Relaxed structures from a DFT study of Re on B's site in free-standing monolayer h-BN

They can include metastable forms and reference structures, such as a clean host or a free molecule. Learned potentials proposed many of the starting structures, and made any amorphous part.

A slab (B80N81Re, net moment 2 μB), relaxed in rev-vdW-DF2:
162
Lattice="22.5838 0 0 -11.2919 19.5581 0 0 0 16" pbc="T T F"
Re 0 0 6.943
N 0 1.704 7.76
N -9.816 18.706 7.76
N 9.816 18.706 7.759
N 2.517 1.453 8.233
N 20.067 1.453 8.233
B -1.28 2.255 8.161
B 1.28 2.255 8.16
N 11.292 16.652 8.233
B -9.979 17.322 8.161
B 9.979 17.322 8.161
B -8.699 19.54 8.161
B 8.699 19.539 8.16
B 3.762 2.172 8.511
B 18.822 2.172 8.511
N -1.267 3.658 8.506
N 1.267 3.658 8.506
B 11.292 15.214 8.511
N -8.758 16.632 8.507
N 8.758 16.632 8.507
N -7.49 18.827 8.507
N 7.49 18.827 8.507
N 5.018 1.45 8.645
N 17.566 1.45 8.645
N 3.765 3.621 8.644
N 18.819 3.621 8.644
B 0 4.368 8.591
N 10.038 14.487 8.645
N 12.545 14.487 8.645
B -7.509 17.374 8.592
B 7.509 17.374 8.592
B 5.038 0 8.665
B 17.546 0 8.665
B -2.519 4.363 8.664
B 2.519 4.363 8.664
B -8.773 15.196 8.665
B 8.773 15.196 8.665
B 6.271 2.173 8.775
B 16.313 2.173 8.775
N 6.273 3.621 8.806
N 16.311 3.621 8.806
B 5.018 4.344 8.774
B 17.566 4.344 8.774
N -2.513 5.802 8.817
N 0 5.803 8.782
N 2.513 5.802 8.817
N 11.292 12.315 8.806
B 10.039 13.041 8.774
B 12.545 13.041 8.774
N -7.524 14.481 8.818
N 7.524 14.481 8.818
N -6.266 16.657 8.784
N 6.266 16.657 8.784
N -5.011 18.834 8.819
N 5.011 18.834 8.819
B 7.532 0.001 8.882
B 15.052 0.001 8.882
N 7.525 1.45 8.862
N 15.059 1.45 8.862
B 8.781 2.174 8.91
B 13.803 2.174 8.91
N 8.782 3.622 8.909
N 11.292 3.622 8.942
N 13.802 3.622 8.909
B 7.527 4.346 8.878
B 10.037 4.346 8.932
B 12.547 4.346 8.932
B 15.057 4.346 8.878
N 5.018 5.792 8.86
N 7.528 5.794 8.908
N 10.037 5.795 8.937
N 12.547 5.795 8.937
N 15.056 5.794 8.908
N 17.566 5.792 8.86
B -3.767 6.522 8.88
B -1.256 6.524 8.852
B 1.256 6.524 8.852
B 3.767 6.522 8.88
B 6.273 6.518 8.909
B 8.782 6.519 8.932
B 11.292 6.519 8.94
B 13.802 6.519 8.932
B 16.311 6.518 8.908
N -1.255 7.969 8.948
N 1.255 7.969 8.948
N 6.274 7.967 8.948
N 8.783 7.968 8.941
N 11.292 7.968 8.936
N 13.801 7.968 8.941
N 16.31 7.967 8.948
B 7.528 8.692 8.948
B 10.037 8.693 8.931
B 12.546 8.693 8.931
B 15.055 8.692 8.948
N 7.529 10.142 8.948
N 10.038 10.142 8.908
N 12.546 10.142 8.908
N 15.054 10.142 8.948
B 8.784 10.867 8.909
B 11.292 10.867 8.877
B 13.8 10.867 8.908
N 8.785 12.316 8.861
N 13.799 12.316 8.86
B -7.527 13.035 8.881
B 7.527 13.035 8.881
N -5.018 14.487 8.95
B -6.27 15.208 8.853
B 6.27 15.208 8.853
B -5.014 17.384 8.854
B 5.014 17.384 8.854
B 10.038 0.001 8.969
B 12.546 0.001 8.969
N 10.036 1.45 8.95
N 12.548 1.45 8.95
B 11.292 2.174 8.95
N -3.765 7.969 8.951
N 3.765 7.969 8.952
B -5.02 8.692 8.967
B -2.51 8.693 8.977
B 0 8.693 8.977
B 2.51 8.693 8.977
B 5.02 8.692 8.967
N -5.02 10.141 8.992
N -2.51 10.141 9.02
N 0 10.141 9.028
N 2.51 10.141 9.02
N 5.02 10.141 8.992
B -6.274 10.865 8.967
B -3.765 10.865 9.014
B -1.255 10.865 9.037
B 1.255 10.865 9.037
B 3.765 10.865 9.014
B 6.274 10.865 8.967
N -6.274 12.313 8.952
N -3.765 12.314 9.02
N 3.765 12.314 9.02
N 6.274 12.313 8.952
B -5.019 13.038 8.978
B -2.51 13.039 9.038
B 2.51 13.039 9.038
B 5.019 13.038 8.978
N -2.51 14.488 9.029
N 2.51 14.488 9.029
N 5.018 14.487 8.95
B -3.764 15.212 8.979
B -1.255 15.212 9.038
B 1.255 15.212 9.039
B 3.764 15.212 8.98
N -3.763 16.661 8.951
N -1.255 16.661 9.022
N 1.255 16.661 9.022
N 3.763 16.661 8.951
B -2.509 17.386 8.979
B 0 17.386 9.016
B 2.509 17.386 8.979
N -2.508 18.835 8.954
N 0 18.835 8.994
N 2.508 18.835 8.954
N -1.255 12.314 9.054
N 1.255 12.314 9.054
B 0 13.039 9.057
N 0 14.488 9.055

A slab (B80N81Re, charge -1, net moment 1 μB), relaxed in r2SCAN+rVV10:
162
Lattice="22.4948 0 0 -11.2474 19.4811 0 0 0 16" pbc="T T F"
Re 0 0.005 6.83
N -9.758 18.656 7.749
N 9.759 18.656 7.749
N 0 1.594 7.979
B -9.935 17.303 8.177
B 9.935 17.303 8.177
B -8.674 19.453 8.215
B 8.675 19.453 8.216
N 2.52 1.441 8.323
N 19.975 1.442 8.323
B -1.254 2.19 8.299
B 1.254 2.19 8.299
N 11.248 16.613 8.252
B 11.248 15.19 8.526
B 3.741 2.153 8.597
B 18.754 2.153 8.597
N -1.26 3.617 8.62
N 1.26 3.617 8.62
N -8.724 16.582 8.57
N 8.725 16.582 8.57
N -7.458 18.753 8.61
N 7.458 18.753 8.61
N 5.004 1.441 8.742
N 17.491 1.441 8.742
N 3.751 3.603 8.727
N 18.744 3.603 8.727
B -2.499 4.326 8.743
B 0 4.321 8.691
B 2.499 4.326 8.742
N 9.999 14.445 8.661
N 12.496 14.445 8.661
B -8.741 15.159 8.708
B 8.742 15.159 8.707
B -7.484 17.313 8.683
B 7.484 17.313 8.682
B 4.992 4.321 8.842
B 17.503 4.321 8.842
N 11.247 12.276 8.801
B 10 13.009 8.778
B 12.495 13.009 8.778
B -6.237 19.477 8.774
B 6.237 19.477 8.773
B 6.242 2.16 8.868
B 16.253 2.161 8.868
N 6.249 3.607 8.883
N 16.246 3.607 8.883
B 7.494 4.327 8.945
B 15.001 4.327 8.946
N -2.501 5.771 8.874
N 0 5.767 8.854
N 2.501 5.771 8.874
N 4.998 5.769 8.911
N 17.497 5.769 8.912
B -3.747 6.489 8.927
B -1.248 6.485 8.91
B 1.248 6.485 8.91
B 3.747 6.489 8.926
B 6.245 6.491 8.949
B 16.25 6.491 8.949
B 9.998 8.666 8.94
B 12.497 8.666 8.941
N 9.999 10.109 8.907
N 12.496 10.109 8.907
B 8.75 10.834 8.914
B 11.247 10.836 8.872
B 13.745 10.834 8.914
N 8.751 12.276 8.87
N 13.744 12.276 8.871
B -7.499 12.994 8.914
B 7.499 12.994 8.913
N -7.495 14.432 8.871
N 7.495 14.432 8.87
B -6.248 15.154 8.935
B 6.248 15.154 8.934
N -6.24 16.592 8.888
N 6.24 16.592 8.887
N -4.99 18.758 8.942
N 4.99 18.758 8.942
B 7.499 -0.001 9.006
B 14.996 -0.001 9.005
N 7.498 1.443 8.973
N 14.997 1.443 8.973
B 8.744 2.164 9.014
B 13.751 2.164 9.014
N 8.748 3.608 8.992
N 11.247 3.609 9.028
N 13.747 3.609 8.992
B 9.996 4.33 9.003
B 12.499 4.33 9.004
N 7.498 5.773 8.956
N 9.998 5.775 8.984
N 12.497 5.775 8.984
N 14.997 5.773 8.956
B 8.746 6.496 8.968
B 11.247 6.497 8.975
B 13.748 6.496 8.968
N -3.749 7.935 8.992
N -1.249 7.932 8.999
N 1.249 7.932 8.999
N 3.749 7.935 8.991
N 6.249 7.937 8.976
N 8.749 7.941 8.959
N 11.247 7.942 8.951
N 13.746 7.941 8.96
N 16.246 7.937 8.977
B -4.998 8.657 9
B -2.498 8.653 9.023
B 0 8.651 9.03
B 2.498 8.653 9.022
B 4.998 8.657 8.999
B 7.498 8.662 8.967
B 14.997 8.662 8.968
N -4.999 10.101 9.028
N 5 10.101 9.027
N 7.5 10.106 8.962
N 14.995 10.106 8.963
B -6.249 10.826 8.996
B 6.249 10.826 8.995
N -6.249 12.268 8.994
N 6.249 12.268 8.993
B -5 12.988 9.043
B 5 12.988 9.042
N -4.998 14.429 9.038
N 4.998 14.429 9.036
B -4.998 17.316 8.972
B 4.998 17.316 8.971
B 9.997 0 9.101
B 12.498 0 9.101
N 9.997 1.444 9.069
N 12.498 1.444 9.069
B 11.247 2.165 9.058
N -2.499 10.098 9.073
N 0 10.097 9.089
N 2.499 10.098 9.073
B -3.749 10.821 9.065
B -1.25 10.818 9.102
B 1.25 10.818 9.102
B 3.749 10.821 9.064
N -3.749 12.264 9.089
N -1.25 12.262 9.138
N 1.25 12.262 9.137
N 3.749 12.264 9.088
B -2.5 12.985 9.125
B 2.5 12.985 9.124
N -2.499 14.428 9.138
N 2.499 14.428 9.137
B -3.75 15.152 9.087
B 3.75 15.152 9.086
N -3.747 16.593 9.076
N 3.747 16.593 9.075
B -2.5 17.316 9.112
B 2.501 17.316 9.111
N -2.498 18.759 9.089
N 0 18.76 9.133
N 2.498 18.759 9.089
B 0 12.984 9.152
N 0 14.428 9.17
B -1.25 15.15 9.159
B 1.25 15.15 9.159
N -1.249 16.594 9.158
N 1.25 16.594 9.157
B 0 17.316 9.154

A slab (B80N81Re, charge -1, net moment 1 μB), relaxed in rev-vdW-DF2:
162
Lattice="22.5838 0 0 -11.2919 19.5581 0 0 0 16" pbc="T T F"
Re 0 0.009 6.846
N -9.8 18.723 7.729
N 9.801 18.723 7.73
N 0 1.616 7.942
B -9.975 17.363 8.17
B 9.975 17.363 8.17
B -8.708 19.529 8.193
B 8.709 19.529 8.193
N 2.527 1.447 8.311
N 20.057 1.447 8.311
B -1.263 2.206 8.283
B 1.263 2.206 8.282
N 11.292 16.676 8.262
B 11.292 15.248 8.539
B 3.755 2.161 8.582
B 18.828 2.161 8.582
N -1.265 3.633 8.611
N 1.265 3.633 8.611
N -8.757 16.646 8.558
N 8.757 16.646 8.558
N -7.487 18.825 8.579
N 7.487 18.825 8.578
N 5.023 1.447 8.717
N 17.56 1.447 8.717
N 3.765 3.617 8.716
N 18.819 3.617 8.717
B -2.51 4.344 8.738
B 0 4.341 8.687
B 2.51 4.344 8.738
N 10.039 14.502 8.673
N 12.545 14.502 8.674
B -8.775 15.217 8.709
B 8.775 15.217 8.708
B -7.511 17.38 8.662
B 7.511 17.38 8.661
B -6.261 19.553 8.744
B 6.261 19.553 8.743
B 6.267 2.169 8.842
B 16.317 2.169 8.842
B 5.012 4.338 8.831
B 17.572 4.338 8.832
N 11.292 12.325 8.82
B 10.04 13.06 8.794
B 12.544 13.06 8.794
N 7.528 1.448 8.94
N 15.056 1.448 8.939
N 6.274 3.621 8.864
N 16.31 3.621 8.865
B 7.524 4.344 8.929
B 15.06 4.344 8.929
N -2.511 5.794 8.876
N 0 5.791 8.856
N 2.511 5.794 8.875
N 5.018 5.791 8.909
N 7.528 5.795 8.949
N 15.056 5.795 8.949
N 17.566 5.791 8.909
B -3.762 6.515 8.93
B -1.253 6.511 8.915
B 1.253 6.511 8.914
B 3.762 6.515 8.929
B 6.27 6.516 8.948
B 16.314 6.516 8.949
N 10.038 10.148 8.923
N 12.546 10.148 8.923
B 8.784 10.877 8.93
B 11.292 10.879 8.89
B 13.8 10.877 8.93
N 8.785 12.324 8.886
N 13.799 12.324 8.887
B -7.528 13.045 8.923
B 7.528 13.045 8.922
N -7.524 14.488 8.872
N 7.524 14.488 8.871
B -6.271 15.213 8.925
B 6.271 15.213 8.924
N -6.263 16.656 8.865
N 6.263 16.656 8.864
B -5.016 17.383 8.944
B 5.016 17.383 8.943
N -5.009 18.831 8.908
N 5.009 18.831 8.907
B 7.529 -0.001 8.97
B 15.055 -0.001 8.969
N 10.037 1.449 9.032
N 12.547 1.449 9.031
B 8.779 2.172 8.982
B 11.292 2.173 9.024
B 13.805 2.172 8.982
N 8.782 3.622 8.967
N 11.292 3.623 9.001
N 13.802 3.622 8.967
B 10.036 4.347 8.983
B 12.548 4.347 8.983
N 10.037 5.797 8.974
N 12.547 5.797 8.974
B 8.781 6.521 8.965
B 11.292 6.523 8.97
B 13.803 6.521 8.965
N -3.764 7.966 9
N -1.254 7.963 9.007
N 1.254 7.963 9.007
N 3.764 7.966 8.999
N 6.273 7.968 8.983
N 8.783 7.972 8.966
N 11.292 7.973 8.957
N 13.801 7.972 8.966
N 16.31 7.968 8.984
B -5.018 8.691 9.009
B -2.508 8.687 9.032
B 0 8.685 9.039
B 2.508 8.687 9.031
B 5.018 8.691 9.008
B 7.527 8.696 8.976
B 10.037 8.7 8.95
B 12.547 8.7 8.951
B 15.056 8.696 8.977
N -5.019 10.141 9.039
N 5.019 10.141 9.038
N 7.53 10.146 8.976
N 15.054 10.146 8.977
B -6.274 10.868 9.008
B 6.274 10.868 9.007
N -6.274 12.316 9.002
N 6.274 12.316 9.001
B -5.019 13.039 9.044
B 5.019 13.039 9.043
N -5.016 14.486 9.029
N 5.017 14.486 9.027
N -3.761 16.658 9.048
N 3.761 16.658 9.047
B 10.037 0 9.062
B 12.547 0 9.062
N -2.509 10.137 9.082
N 0 10.136 9.096
N 2.509 10.137 9.081
B -3.764 10.863 9.073
B -1.255 10.861 9.108
B 1.255 10.861 9.107
B 3.764 10.863 9.072
N -3.764 12.312 9.091
N -1.255 12.31 9.137
N 1.255 12.31 9.136
N 3.764 12.312 9.09
B -2.51 13.036 9.12
B 0 13.035 9.146
B 2.51 13.036 9.12
N -2.509 14.485 9.123
N 2.509 14.485 9.122
B -3.764 15.211 9.07
B -1.255 15.21 9.138
B 1.255 15.21 9.138
B 3.764 15.211 9.069
N -1.254 16.659 9.126
N 1.254 16.659 9.126
B -2.51 17.384 9.079
B 0 17.384 9.119
B 2.51 17.384 9.079
N -2.507 18.833 9.051
N 0 18.833 9.093
N 2.507 18.833 9.051
N 0 14.484 9.154
